Relaxed point defects in TbCuSeS (P21/c)

Each is one defect in a periodic cell, named by the atoms that it adds and removes. Nearby atoms may have rearranged, and its site needn't be the most stable one. Unless it was free, the lattice is the bulk crystal's, which may come from another functional.

Tb in place of one S atom (Cu12S11Se12Tb13, charge -1, atomic moments summing to 1.5 μB), loosely relaxed in r2SCAN:
48
Lattice="6.3371 7.1715 0.0503 7.0768 0 -6.8903 -5.5974 7.1715 -6.991" pbc="T T T"
Tb 3.263 7.356 -12.437
Se 6.943 13.476 -12.268
Se 1.932 9.932 -11.856
Tb 5.197 11.312 -11.853
Cu 0.663 8.309 -10.635
S 4.805 8.816 -10.537
S 3.826 5.548 -10.368
S 3.54 12.696 -10.39
Cu 1.671 6.139 -9.985
Cu 6.879 9.463 -9.944
Tb 2.92 10.393 -8.975
Se 6.634 4.317 -8.93
Tb 9.519 10.479 -8.869
Se 6.641 11.63 -8.867
Se 0.322 11.649 -8.767
Tb -1.486 6.807 -8.496
Tb 5.279 6.856 -8.463
Se 7.996 7.942 -8.416
Cu -0.704 9.568 -8.445
Se 1.36 7.988 -8.23
Cu 6.689 2.416 -7.219
Cu 6.597 9.559 -7.232
S 3.509 5.197 -6.958
S 9.681 5.278 -6.975
S 4.402 9.029 -7.018
S 4.47 1.926 -6.901
S 3.356 12.239 -6.9
Cu 1.34 4.601 -6.717
Cu 7.486 4.703 -6.644
Cu 1.142 11.672 -6.438
Tb -0.573 8.619 -5.952
Se 6.211 6.346 -5.502
Tb 8.91 7.458 -5.456
Tb 2.83 7.343 -5.444
Se 0.075 6.067 -5.317
Se 1.199 2.718 -4.994
Tb 4.832 3.843 -4.917
Tb 4.761 10.906 -4.944
Se 1.522 9.948 -4.773
Cu 6.362 8.34 -3.554
S 4.029 1.609 -3.539
S 3.144 5.492 -3.425
S 4.165 8.722 -3.414
Cu 6.961 6.021 -3.21
Cu 0.957 6.021 -3.074
Tb 2.319 3.28 -1.971
Se 1.079 0.8 -1.353
Tb 4.526 6.889 -1.375

Tb in place of one S atom (Cu12S11Se12Tb13, charge +2, atomic moments summing to 0.7 μB), loosely relaxed in r2SCAN:
48
Lattice="6.3371 7.1715 0.0503 7.0768 0 -6.8903 -5.5974 7.1715 -6.991" pbc="T T T"
Tb 3.323 7.334 -12.528
Se 7.027 13.545 -12.29
Se 1.96 9.883 -11.899
Tb 5.394 11.419 -11.613
S 4.936 8.829 -10.693
Cu 0.626 8.322 -10.637
S 3.859 5.554 -10.433
S 3.492 12.644 -10.394
Cu 1.679 6.083 -10.05
Cu 7.001 9.351 -9.989
Tb 2.891 10.309 -8.982
Tb 9.575 10.467 -8.853
Se 0.294 11.458 -8.925
Se 6.684 11.561 -8.886
Se 6.623 4.306 -8.845
Tb -1.42 6.7 -8.615
Tb 5.307 6.838 -8.512
Se 8.034 7.885 -8.419
Se 1.334 7.904 -8.322
Cu -1.288 10.83 -7.337
Cu 6.662 2.385 -7.185
Cu 6.636 9.498 -7.246
S 4.421 9.001 -7.08
S 3.548 5.17 -6.979
S 3.33 12.239 -6.979
S 4.456 1.869 -6.893
S 9.713 5.254 -6.874
Cu 1.365 4.611 -6.739
Cu 7.506 4.711 -6.581
Cu 1.084 11.656 -6.545
Tb -0.325 8.643 -6.096
Tb 8.892 7.492 -5.461
Se 0.068 6.074 -5.363
Se 6.18 6.347 -5.39
Tb 2.963 7.268 -5.426
Se 1.178 2.76 -5.034
Tb 4.719 10.896 -5.011
Tb 4.838 3.773 -4.92
Se 1.593 9.948 -4.837
Cu 6.339 8.339 -3.673
S 3.98 1.571 -3.463
S 3.1 5.427 -3.423
S 4.161 8.72 -3.409
Cu 0.917 5.987 -3.101
Cu 6.956 6.057 -3.086
Tb 2.186 3.238 -2.088
Se 0.937 0.727 -1.44
Tb 4.449 6.83 -1.401

Tb in place of one S atom (Cu12S11Se12Tb13, charge +4, atomic moments summing to 0.6 μB), loosely relaxed in r2SCAN:
48
Lattice="6.3371 7.1715 0.0503 7.0768 0 -6.8903 -5.5974 7.1715 -6.991" pbc="T T T"
Tb 3.209 7.376 -12.466
Se 6.993 13.55 -12.299
Se 1.883 9.944 -11.838
Tb 5.383 11.487 -11.576
Cu 0.589 8.239 -10.808
S 4.949 8.907 -10.826
S 3.83 5.614 -10.404
S 3.48 12.677 -10.385
Cu 1.625 6.054 -10.057
Cu 6.962 9.344 -9.945
Tb 3.243 3.334 -8.869
Cu -0.424 9.484 -8.855
Tb 2.827 10.406 -8.916
Se 6.678 11.544 -8.857
Se 6.588 4.327 -8.816
Tb -1.38 6.624 -8.599
Tb 5.286 6.858 -8.478
Se 0.253 11.629 -8.527
Se 8.03 7.879 -8.397
Se 1.346 7.925 -8.348
Cu 6.632 9.504 -7.208
Cu 6.635 2.385 -7.144
S 4.406 9.056 -7.081
S 3.504 5.241 -6.975
S 4.415 1.88 -6.855
S 3.412 12.338 -6.898
S 9.698 5.092 -6.827
Cu 1.33 4.655 -6.685
Cu 7.444 4.751 -6.556
Cu 1.258 11.701 -6.362
Tb -0.339 8.744 -6.09
Tb 8.801 7.459 -5.51
Se 0.105 6.216 -5.364
Tb 2.996 7.333 -5.372
Se 6.124 6.354 -5.296
Se 1.187 2.792 -5.012
Tb -1.557 3.79 -5.002
Tb 4.748 3.803 -4.955
Se 1.564 9.966 -4.769
Cu 6.36 8.356 -3.639
S 3.899 1.563 -3.48
S 3.088 5.442 -3.397
S 4.183 8.788 -3.382
Cu 0.893 5.971 -3.088
Cu 6.926 6.036 -3.015
Tb 2.167 3.307 -2.034
Se 0.94 0.757 -1.398
Tb 4.336 6.89 -1.39

Tb in place of one Se atom (Cu12S12Se11Tb13, charge +1), relaxed in r2SCAN:
48
Lattice="6.3371 7.1715 0.0503 7.0768 0 -6.8903 -5.5974 7.1715 -6.991" pbc="T T T"
Tb 3.306 7.476 -12.471
Se 7.008 13.466 -12.444
Tb 5.755 11.053 -11.915
Cu 0.651 8.483 -11.136
Cu 6.867 8.35 -10.748
S 3.706 5.531 -10.469
S 4.596 8.997 -10.515
S 3.897 12.687 -10.308
Cu 1.524 6.111 -10.113
Se 6.538 4.446 -9.082
Se 0.506 11.524 -8.995
Tb 9.364 10.442 -8.927
Se 6.631 11.549 -8.889
Se 1.639 8.185 -8.826
Tb 5.08 6.909 -8.549
Se 7.813 7.959 -8.511
Tb 3.374 10.549 -8.516
Tb -1.018 6.961 -8.413
Cu 0.331 9.628 -7.343
Cu 6.644 9.608 -7.218
S 4.266 1.797 -6.972
S 3.426 5.286 -7.03
S -1.903 9.137 -7
Cu 7.194 4.546 -6.832
S 4.52 8.97 -6.764
S 3.543 12.496 -6.799
Cu 1.256 4.721 -6.696
S 9.552 5.087 -6.748
Cu 1.335 11.846 -6.651
Cu 6.555 2.189 -6.448
Se 0.02 6.433 -5.555
Tb 2.761 7.366 -5.353
Tb 8.905 7.387 -5.372
Se 6.264 6.134 -5.159
Tb 4.419 3.698 -5.052
Se 1.256 2.774 -5.014
Se 1.279 9.883 -5.042
Tb -1.43 3.915 -4.883
Tb 7.806 3.668 -4.429
Cu 6.287 8.336 -3.692
S 3.985 1.572 -3.439
S 3.022 5.466 -3.364
S 4.08 8.79 -3.408
Cu 0.8 6.064 -3.262
Cu 7.344 6.248 -2.85
Tb 2.149 3.272 -1.927
Tb 4.433 6.804 -1.396
Se 0.706 0.895 -1.348

Tb in place of one Se atom (Cu12S12Se11Tb13, charge +3), loosely relaxed in r2SCAN:
48
Lattice="6.3371 7.1715 0.0503 7.0768 0 -6.8903 -5.5974 7.1715 -6.991" pbc="T T T"
Tb 3.415 7.364 -12.387
Se 7.034 13.536 -12.361
Tb 5.891 11.043 -11.718
Cu 6.882 8.261 -10.787
Cu 0.883 8.886 -10.791
S 4.637 8.919 -10.471
S 3.731 5.468 -10.417
S 3.77 12.52 -10.394
Cu 1.537 6.095 -10.114
Se 0.375 11.474 -9.012
Tb 9.382 10.453 -8.883
Se 6.631 11.551 -8.857
Se 6.55 4.283 -8.798
Se 1.541 8.014 -8.573
Tb 3.137 10.389 -8.643
Tb 5.032 6.895 -8.519
Se 7.77 8.004 -8.522
Tb -1.151 6.88 -8.366
Cu 7.694 5.876 -7.429
Cu 0.225 9.611 -7.253
Cu 6.578 9.609 -7.184
S 3.381 5.265 -6.982
S 4.316 1.827 -6.937
S -2.016 9.177 -6.909
S 3.458 12.371 -6.871
S 9.786 5.19 -6.822
S 4.451 8.96 -6.8
Cu 1.214 4.706 -6.652
Cu 1.213 11.899 -6.709
Cu 6.495 1.665 -6.201
Se -0.106 6.365 -5.491
Tb 2.654 7.39 -5.395
Tb 8.005 3.904 -5.255
Se 6.308 6.106 -5.343
Tb 9.079 7.494 -5.277
Se 1.255 2.728 -5.002
Tb 4.4 3.752 -4.974
Se 1.296 9.87 -5.026
Tb -1.505 3.84 -4.907
Cu 6.292 8.36 -3.632
S 4.082 1.58 -3.367
S 2.96 5.487 -3.395
S 4.067 8.746 -3.423
Cu 0.708 5.899 -3.204
Cu 7.234 6.132 -2.96
Tb 2.198 3.232 -2.003
Tb 4.479 6.804 -1.478
Se 0.793 0.813 -1.381

Tb in place of one Se atom (Cu12S12Se11Tb13, charge +5), loosely relaxed in r2SCAN:
48
Lattice="6.3371 7.1715 0.0503 7.0768 0 -6.8903 -5.5974 7.1715 -6.991" pbc="T T T"
Tb 3.648 7.186 -12.284
Se 7.197 13.748 -12.333
Tb 5.945 11.199 -11.585
Cu 6.835 8.314 -10.74
Cu 0.605 8.139 -10.587
S 4.576 8.975 -10.438
S 3.711 12.501 -10.419
S 3.786 5.399 -10.312
Cu 1.624 5.97 -10.03
Se 0.371 11.434 -8.959
Se 6.619 4.359 -8.84
Tb 9.339 10.408 -8.807
Se 6.584 11.574 -8.787
Tb 3.084 10.364 -8.615
Se 7.757 8.012 -8.464
Tb 5.024 6.894 -8.411
Se 1.482 8.002 -8.38
Tb -1.228 6.909 -8.341
Cu 6.452 2.298 -7.767
Cu 7.786 5.873 -7.435
Cu 6.555 9.617 -7.157
Cu 0.109 9.653 -7.152
S 3.287 5.265 -6.953
S 4.445 1.87 -6.88
S 3.467 12.304 -6.872
S 9.875 5.245 -6.811
S 4.441 8.952 -6.758
S -2.146 9.231 -6.815
Cu 1.22 11.91 -6.655
Cu 1.114 4.737 -6.558
Tb 8.23 3.799 -5.361
Se 6.342 5.893 -5.433
Se -0.227 6.381 -5.394
Tb 2.591 7.418 -5.396
Tb 9.069 7.5 -5.303
Se 1.249 2.735 -4.987
Tb 4.331 3.859 -4.97
Se 1.269 9.914 -4.966
Tb -1.524 3.774 -4.89
Cu 6.294 8.424 -3.568
S 4.074 1.615 -3.393
S 2.985 5.532 -3.378
S 4.068 8.734 -3.37
Cu 0.798 6.024 -3.199
Cu 7.125 6.063 -3.14
Tb 2.26 3.256 -2.018
Se 0.99 0.669 -1.51
Tb 4.554 6.758 -1.45

Tb in place of one Se atom (Cu12S12Se11Tb13, charge -1, atomic moments summing to 1.5 μB), relaxed in r2SCAN:
48
Lattice="6.3371 7.1715 0.0503 7.0768 0 -6.8903 -5.5974 7.1715 -6.991" pbc="T T T"
Tb 3.269 7.504 -12.495
Se 6.974 13.447 -12.436
Tb 5.691 11.039 -11.894
Cu 0.761 8.519 -11.105
Cu 6.805 8.336 -10.75
S 3.674 5.523 -10.475
S 4.54 8.959 -10.511
S 3.882 12.719 -10.271
Cu 1.49 6.169 -10.158
Se 6.51 4.454 -9.17
Se 0.479 11.459 -9.038
Tb 9.376 10.442 -8.914
Se 6.654 11.531 -8.911
Tb 5.049 6.908 -8.558
Tb 3.259 10.484 -8.571
Se 1.665 7.984 -8.511
Se 7.792 7.96 -8.512
Tb -1.031 6.926 -8.374
Cu 0.323 9.632 -7.325
Cu 6.638 9.61 -7.217
S 3.465 5.208 -7.001
S -1.904 9.132 -7.004
S 4.284 1.804 -6.945
Cu 7.112 4.54 -6.929
S 9.554 5.127 -6.767
S 4.506 8.971 -6.788
S 3.486 12.464 -6.832
Cu 1.273 4.689 -6.696
Cu 1.268 11.877 -6.688
Cu 6.603 2.173 -6.474
Se -0.015 6.37 -5.551
Tb 2.705 7.349 -5.438
Tb 8.931 7.398 -5.328
Se 6.288 6.17 -5.241
Se 1.229 2.762 -4.993
Tb 4.577 3.714 -4.967
Se 1.238 9.862 -5.027
Tb -1.492 3.875 -4.938
Tb 7.935 3.719 -4.597
Cu 6.236 8.285 -3.74
S 4.042 1.569 -3.397
S 3.021 5.46 -3.376
S 4.029 8.761 -3.438
Cu 0.818 6.096 -3.262
Cu 7.301 6.2 -2.882
Tb 2.107 3.266 -1.902
Se 0.666 0.871 -1.396
Tb 4.413 6.791 -1.381

Tb in place of one Se atom (Cu12S12Se11Tb13, charge -3), relaxed in r2SCAN:
48
Lattice="6.3371 7.1715 0.0503 7.0768 0 -6.8903 -5.5974 7.1715 -6.991" pbc="T T T"
Tb 3.284 7.539 -12.492
Se 7.001 13.422 -12.498
Tb 5.683 11.049 -11.912
Cu 0.777 8.507 -11.184
Cu 6.749 8.364 -10.702
S 3.688 5.569 -10.487
S 4.496 8.998 -10.501
S 3.873 12.727 -10.28
Cu 1.544 6.321 -10.137
Se 6.488 4.503 -9.163
Se 0.525 11.405 -9.112
Se 6.708 11.601 -9.011
Tb 9.39 10.474 -8.927
Tb 3.266 10.483 -8.563
Tb 5.004 6.958 -8.536
Se 7.765 7.988 -8.464
Tb -0.998 6.918 -8.379
Se 1.781 7.958 -8.272
Cu 0.349 9.65 -7.308
Cu 6.664 9.689 -7.215
S 3.466 5.195 -6.978
S -1.871 9.144 -7.033
S 4.269 1.799 -6.943
Cu 7.156 4.539 -6.947
S 9.572 5.131 -6.765
S 4.56 9.025 -6.751
S 3.506 12.479 -6.839
Cu 1.288 4.682 -6.688
Cu 1.298 11.875 -6.725
Cu 6.595 2.2 -6.496
Se 0.004 6.355 -5.552
Tb 2.749 7.376 -5.439
Se 6.268 6.149 -5.265
Tb 8.906 7.398 -5.315
Tb 4.562 3.716 -4.955
Se 1.231 9.844 -4.957
Se 1.258 2.751 -4.9
Tb -1.458 3.899 -4.938
Tb 7.951 3.706 -4.614
Cu 6.257 8.238 -3.762
S 4.08 1.547 -3.394
S 3.015 5.472 -3.351
S 4.065 8.762 -3.416
Cu 0.81 6.147 -3.257
Cu 7.309 6.203 -2.843
Tb 2.072 3.259 -1.901
Se 0.654 0.894 -1.354
Tb 4.431 6.781 -1.352

Tb in place of one Se atom (Cu12S12Se11Tb13, charge +2, atomic moments summing to 0.7 μB), loosely relaxed in r2SCAN:
48
Lattice="6.3371 7.1715 0.0503 7.0768 0 -6.8903 -5.5974 7.1715 -6.991" pbc="T T T"
Tb 3.395 7.345 -12.39
Se 7.024 13.51 -12.337
Tb 5.802 11.057 -11.729
Cu 6.855 8.242 -10.792
Cu 0.925 8.904 -10.754
S 4.613 8.892 -10.462
S 3.729 5.464 -10.407
S 3.758 12.526 -10.384
Cu 1.528 6.099 -10.103
Se 0.354 11.497 -8.968
Tb 9.382 10.454 -8.866
Se 6.626 11.553 -8.856
Se 6.565 4.297 -8.821
Tb 3.089 10.395 -8.673
Tb 5.048 6.888 -8.507
Se 1.518 8.006 -8.526
Se 7.768 8.014 -8.531
Tb -1.178 6.884 -8.381
Cu 7.699 5.882 -7.432
Cu 0.186 9.612 -7.234
Cu 6.578 9.617 -7.181
S 3.401 5.257 -6.97
S 4.315 1.823 -6.918
S 9.811 5.233 -6.871
S -2.056 9.178 -6.911
S 3.457 12.363 -6.876
S 4.441 8.99 -6.818
Cu 1.227 4.707 -6.653
Cu 1.223 11.873 -6.669
Cu 6.499 1.621 -6.166
Se -0.104 6.359 -5.503
Tb 2.658 7.397 -5.409
Tb 8.088 3.812 -5.301
Se 6.342 6.101 -5.325
Tb 9.052 7.456 -5.261
Se 1.248 2.737 -4.999
Tb 4.526 3.77 -4.98
Se 1.253 9.873 -5.001
Tb -1.488 3.849 -4.912
Cu 6.303 8.315 -3.673
S 4.085 1.589 -3.367
S 2.991 5.507 -3.429
S 4.076 8.775 -3.434
Cu 0.734 5.904 -3.228
Cu 7.235 6.124 -2.965
Tb 2.222 3.257 -2.044
Tb 4.466 6.83 -1.489
Se 0.773 0.855 -1.364

Tb in place of one Se atom (Cu12S12Se11Tb13, charge +4, atomic moments summing to 0.6 μB), loosely relaxed in r2SCAN:
48
Lattice="6.3371 7.1715 0.0503 7.0768 0 -6.8903 -5.5974 7.1715 -6.991" pbc="T T T"
Tb 3.48 7.262 -12.308
Se 7.061 13.665 -12.292
Tb 5.917 11.132 -11.597
Cu 0.815 8.496 -10.777
Cu 6.855 8.289 -10.744
S 4.605 8.928 -10.422
S 3.709 12.491 -10.391
S 3.752 5.433 -10.346
Cu 1.564 6.059 -10.045
Se 0.325 11.457 -8.925
Se 6.61 4.31 -8.813
Tb 9.331 10.428 -8.834
Se 6.598 11.567 -8.799
Tb 3.052 10.362 -8.635
Se 7.763 8.003 -8.476
Tb 5.031 6.894 -8.435
Se 1.483 7.989 -8.424
Tb -1.205 6.892 -8.335
Cu 6.487 2.298 -7.56
Cu 7.782 5.869 -7.441
Cu 0.126 9.627 -7.166
Cu 6.568 9.605 -7.153
S 4.393 1.856 -6.916
S 3.346 5.237 -6.945
S 3.429 12.334 -6.859
S 9.86 5.216 -6.819
S 4.436 8.97 -6.781
S -2.122 9.2 -6.816
Cu 1.171 11.93 -6.655
Cu 1.167 4.712 -6.582
Se 6.351 5.965 -5.418
Se -0.176 6.347 -5.403
Tb 2.607 7.395 -5.413
Tb 8.16 3.803 -5.32
Tb 9.115 7.474 -5.277
Se 1.258 2.709 -4.982
Se 1.276 9.896 -4.978
Tb -1.535 3.794 -4.906
Tb 4.441 3.807 -4.948
Cu 6.279 8.445 -3.534
S 4.127 1.587 -3.373
S 3.005 5.499 -3.397
S 4.051 8.737 -3.396
Cu 0.808 5.977 -3.186
Cu 7.118 6.05 -3.111
Tb 2.279 3.239 -2.013
Se 0.965 0.683 -1.479
Tb 4.521 6.772 -1.448

Tb in place of one Se atom (Cu12S12Se11Tb13, charge -2, atomic moments summing to 0.8 μB), relaxed in r2SCAN:
48
Lattice="6.3371 7.1715 0.0503 7.0768 0 -6.8903 -5.5974 7.1715 -6.991" pbc="T T T"
Tb 3.267 7.529 -12.504
Se 6.973 13.421 -12.463
Tb 5.679 11.025 -11.935
Cu 0.75 8.503 -11.142
Cu 6.763 8.349 -10.74
S 3.663 5.536 -10.498
S 4.483 9.002 -10.527
S 3.891 12.719 -10.281
Cu 1.507 6.231 -10.146
Se 6.48 4.482 -9.172
Se 0.512 11.425 -9.069
Tb 9.393 10.454 -8.92
Se 6.675 11.542 -8.937
Tb 4.983 6.953 -8.576
Tb 3.267 10.478 -8.573
Se 7.766 7.971 -8.503
Tb -1.011 6.911 -8.372
Se 1.751 7.935 -8.386
Cu 0.366 9.626 -7.345
Cu 6.639 9.626 -7.215
S 3.462 5.193 -6.992
S -1.862 9.132 -7.04
S 4.268 1.789 -6.944
Cu 7.115 4.522 -6.945
S 9.532 5.126 -6.775
S 4.519 8.989 -6.763
S 3.495 12.476 -6.842
Cu 1.27 4.68 -6.69
Cu 1.283 11.873 -6.701
Cu 6.591 2.18 -6.481
Se -0.014 6.361 -5.537
Tb 2.718 7.353 -5.443
Tb 8.91 7.393 -5.321
Se 6.285 6.154 -5.228
Se 1.231 2.756 -4.957
Tb 4.573 3.709 -4.969
Se 1.226 9.859 -5.011
Tb -1.499 3.879 -4.944
Tb 7.936 3.714 -4.611
Cu 6.24 8.261 -3.743
S 4.051 1.555 -3.398
S 3.02 5.452 -3.362
S 4.038 8.757 -3.431
Cu 0.818 6.114 -3.249
Cu 7.319 6.2 -2.855
Tb 2.082 3.257 -1.895
Se 0.648 0.88 -1.374
Tb 4.422 6.779 -1.37

Tb in place of one Cu atom (Cu11S12Se12Tb13, charge +2), loosely relaxed in r2SCAN:
48
Lattice="6.3371 7.1715 0.0503 7.0768 0 -6.8903 -5.5974 7.1715 -6.991" pbc="T T T"
Tb 3.376 7.452 -12.427
Se 6.993 13.592 -12.308
Tb 5.638 11.01 -11.832
Cu 0.772 8.329 -10.706
Cu 6.939 8.281 -10.62
S 3.713 5.474 -10.432
S 4.719 8.851 -10.444
S 3.811 12.705 -10.439
Cu 1.522 6 -10.083
Se 6.554 4.269 -9.006
Tb 9.254 10.43 -8.92
Tb 3.05 10.538 -8.894
Se 0.366 11.547 -8.912
Se 6.573 11.509 -8.836
Tb 4.858 6.992 -8.484
Se 1.645 7.97 -8.457
Tb -1.114 6.858 -8.366
Se 7.701 7.781 -8.234
Cu 6.619 2.398 -7.31
Cu 0.302 9.604 -7.236
Cu 6.547 9.61 -7.143
S 4.41 1.933 -7.003
S 3.386 5.194 -6.963
S -1.913 9.093 -6.962
S 10.034 5.224 -6.921
S 4.344 9.146 -6.89
S 3.428 12.428 -6.909
Tb 7.487 5.128 -6.671
Cu 1.192 4.712 -6.627
Cu 1.213 11.915 -6.632
Se -0.067 6.345 -5.392
Tb 2.687 7.409 -5.395
Tb 9.343 7.588 -5.292
Se 5.819 6.511 -5.153
Se 7.435 2.851 -5.056
Se 1.321 2.73 -5.006
Tb -1.542 3.874 -4.97
Tb 4.607 3.847 -4.898
Se 1.196 9.9 -4.94
Cu 6.288 8.443 -3.654
S 3.001 5.493 -3.384
S 4.01 8.846 -3.426
S 4.178 1.664 -3.348
Cu 7.222 6.044 -3.251
Cu 0.819 6.025 -3.106
Tb 2.337 3.193 -2.028
Se 0.91 0.75 -1.529
Tb 4.567 6.882 -1.523

Tb in place of one Cu atom (Cu11S12Se12Tb13, charge +1, atomic moments summing to 0.8 μB), loosely relaxed in r2SCAN:
48
Lattice="6.3371 7.1715 0.0503 7.0768 0 -6.8903 -5.5974 7.1715 -6.991" pbc="T T T"
Tb 3.353 7.461 -12.426
Se 6.968 13.585 -12.292
Tb 5.619 10.995 -11.836
Cu 0.721 8.314 -10.678
Cu 6.939 8.285 -10.604
S 3.79 12.682 -10.452
S 3.733 5.489 -10.431
S 4.716 8.827 -10.433
Cu 1.55 6.033 -10.056
Se 6.569 4.329 -8.937
Tb 9.255 10.431 -8.941
Tb 3.037 10.526 -8.907
Se 0.366 11.546 -8.917
Se 6.571 11.521 -8.862
Tb 4.935 6.964 -8.463
Tb -1.143 6.858 -8.374
Se 1.614 7.97 -8.425
Se 7.745 7.804 -8.227
Cu 6.68 2.428 -7.278
Cu 0.269 9.626 -7.245
Cu 6.555 9.609 -7.156
S 4.481 1.973 -7.053
S 3.366 5.186 -6.994
S 10.076 5.195 -6.976
S -1.932 9.087 -6.943
S 4.35 9.15 -6.906
S 3.408 12.417 -6.896
Cu 1.182 4.697 -6.624
Cu 1.196 11.909 -6.632
Tb 7.54 5.174 -6.508
Se -0.065 6.361 -5.424
Tb 2.703 7.403 -5.417
Tb 9.482 7.516 -5.395
Se 5.694 6.486 -5.132
Se 1.354 2.705 -5.032
Se 7.413 2.832 -4.975
Tb -1.499 3.89 -4.96
Tb 4.554 3.807 -4.915
Se 1.185 9.898 -4.94
Cu 6.306 8.428 -3.691
S 2.973 5.493 -3.398
S 4.024 8.873 -3.448
S 4.128 1.652 -3.32
Cu 7.202 6.046 -3.29
Cu 0.803 6.043 -3.101
Tb 2.317 3.215 -2.01
Tb 4.564 6.892 -1.571
Se 0.904 0.759 -1.528

Cu in place of one S atom (Cu13S11Se12Tb12, charge +1), loosely relaxed in r2SCAN:
48
Lattice="6.3371 7.1715 0.0503 7.0768 0 -6.8903 -5.5974 7.1715 -6.991" pbc="T T T"
Tb 3.253 7.377 -12.459
Se 6.944 13.544 -12.321
Se 1.94 9.933 -11.926
Tb 5.553 11.11 -11.808
Cu 0.628 8.309 -10.711
Cu 7.052 8.445 -10.503
S 4.776 8.75 -10.534
S 3.786 5.489 -10.397
S 3.772 12.701 -10.374
Cu 1.592 6.044 -10.095
Tb 2.98 10.453 -8.972
Se 6.673 4.386 -8.86
Tb 9.356 10.466 -8.872
Se 6.625 11.557 -8.87
Tb -1.177 6.847 -8.43
Tb 5.18 6.849 -8.419
Se 1.524 7.976 -8.442
Se 7.913 7.948 -8.334
Cu 0.079 9.688 -7.388
Cu 6.607 2.45 -7.21
Cu 6.579 9.601 -7.17
S 4.383 9.071 -6.976
S 4.4 1.924 -6.913
S 3.453 5.227 -6.928
S 9.783 5.177 -6.858
S 3.42 12.358 -6.93
Cu 1.243 4.71 -6.674
Cu 7.548 4.736 -6.579
Cu 1.202 11.885 -6.628
Cu -1.199 8.419 -5.878
Tb 2.69 7.428 -5.47
Se -0.048 6.308 -5.405
Tb 8.983 7.457 -5.387
Se 6.261 6.37 -5.343
Se 1.185 9.902 -5.061
Se 1.208 2.793 -4.982
Tb -1.55 3.824 -4.985
Tb 4.82 3.847 -4.909
Cu 6.253 8.35 -3.707
S 4.036 8.804 -3.456
S 4.02 1.649 -3.396
S 3.065 5.538 -3.436
Cu 0.873 6.087 -3.136
Cu 7.19 6.116 -3.052
Tb 2.324 3.375 -1.979
Se 5.866 4.402 -1.915
Se 0.949 0.842 -1.454
Tb 4.458 6.904 -1.434

Cu in place of one S atom (Cu13S11Se12Tb12, charge +3), relaxed in r2SCAN:
48
Lattice="6.3371 7.1715 0.0503 7.0768 0 -6.8903 -5.5974 7.1715 -6.991" pbc="T T T"
Tb 3.215 7.332 -12.42
Se 6.919 13.589 -12.363
Se 1.951 9.927 -11.93
Tb 5.514 11.279 -11.759
Cu 0.619 8.325 -10.711
S 4.766 8.825 -10.594
S 3.776 5.471 -10.447
S 3.72 12.691 -10.379
Cu 1.584 6.003 -10.195
Cu 6.872 9.261 -9.849
Tb 2.907 10.448 -9.023
Se 6.558 4.362 -8.874
Se 6.715 11.526 -8.908
Tb 9.532 10.468 -8.797
Tb -1.17 6.718 -8.48
Tb 5.18 6.847 -8.463
Se 1.498 7.906 -8.468
Se 8.02 7.848 -8.385
Cu 0.325 9.658 -7.373
Cu 6.61 2.433 -7.201
S 4.374 9.081 -7.053
Cu 6.614 9.388 -7.148
S 3.38 12.355 -6.955
S 4.433 1.889 -6.869
S 9.777 5.069 -6.922
S 3.493 5.221 -6.93
Cu 1.302 4.605 -6.726
Cu 1.163 11.935 -6.667
Cu 7.54 4.736 -6.61
Se -0.042 6.203 -5.514
Tb 2.675 7.425 -5.541
Tb 8.99 7.44 -5.396
Se 6.276 6.357 -5.335
Cu -0.74 8.383 -5.298
Tb -1.562 3.795 -5.061
Se 1.064 9.917 -5.105
Se 1.202 2.786 -5.013
Tb 4.847 3.853 -4.895
Cu 6.246 8.351 -3.702
S 3.01 5.564 -3.511
S 4.028 8.816 -3.509
S 4.014 1.645 -3.33
Cu 0.785 6.055 -3.208
Cu 7.137 6.125 -3.03
Tb 2.138 3.399 -2.178
Se 5.822 4.39 -1.932
Tb 4.394 6.882 -1.475
Se 0.977 0.844 -1.434

Cu in place of one S atom (Cu13S11Se12Tb12, charge -1), loosely relaxed in r2SCAN:
48
Lattice="6.3371 7.1715 0.0503 7.0768 0 -6.8903 -5.5974 7.1715 -6.991" pbc="T T T"
Tb 3.283 7.418 -12.443
Se 6.963 13.567 -12.327
Tb 5.665 11.06 -11.814
Cu 0.612 8.316 -10.67
Cu 6.998 8.3 -10.721
S 4.78 8.806 -10.493
S 3.78 5.526 -10.38
S 3.829 12.726 -10.386
Cu 1.574 6.047 -10.085
Tb 3.018 10.505 -8.988
Se 6.628 4.407 -8.89
Tb 9.335 10.476 -8.893
Se 6.612 11.592 -8.833
Tb 5.144 6.909 -8.418
Se 1.612 7.995 -8.428
Se 7.885 7.973 -8.394
Tb -1.161 6.938 -8.343
Cu 6.593 2.438 -7.203
Cu 6.59 9.621 -7.185
Cu 0.24 9.654 -7.245
S 4.379 1.931 -6.926
S 9.805 5.139 -6.861
S 3.445 5.23 -6.911
Cu -2.004 9.123 -6.873
S 4.388 9.104 -6.947
S 3.426 12.379 -6.921
Cu 1.242 4.703 -6.611
Cu 7.58 4.701 -6.631
Cu 1.216 11.901 -6.633
Se -0.083 6.369 -5.462
Se 6.28 6.364 -5.46
Tb 2.652 7.448 -5.465
Tb 8.992 7.419 -5.404
Se 1.182 2.748 -4.972
Tb -1.562 3.839 -4.957
Se 1.272 9.954 -4.951
Se 7.488 2.766 -4.898
Tb 4.831 3.866 -4.872
Cu 6.202 8.262 -3.728
S 4.021 8.797 -3.453
S 4.014 1.646 -3.428
S 3.065 5.534 -3.434
Cu 0.865 6.05 -3.163
Cu 7.209 6.048 -3.157
Tb 2.266 3.276 -1.977
Se 5.93 4.429 -1.939
Se 0.848 0.82 -1.505
Tb 4.471 6.883 -1.431
